Relaxed point defects in TmRh3B2 (P6/mmm)

Each is one defect in a periodic cell, named by the atoms that it adds and removes. Nearby atoms may have rearranged, and its site needn't be the most stable one. Unless it was free, the lattice is the bulk crystal's, which may come from another functional.

One interstitial H atom (B4HRh6Tm2), relaxed in r2SCAN with the lattice free:
13
Lattice="2.7154 4.6531 0 -2.672 4.628 0 0 -0.0001 6.3205" pbc="T T T"
B 0.009 3.081 0.03
Tm 2.583 4.567 0.049
B 0.077 6.205 0.026
Rh 1.332 2.291 1.588
Rh -0.013 4.622 1.588
Rh 1.359 6.946 1.588
B 0.009 3.081 3.147
Tm 2.583 4.567 3.127
B 0.077 6.205 3.151
Rh 1.332 2.322 4.749
Rh 0.013 4.607 4.749
H -1.591 5.242 4.749
Rh 1.366 6.95 4.749
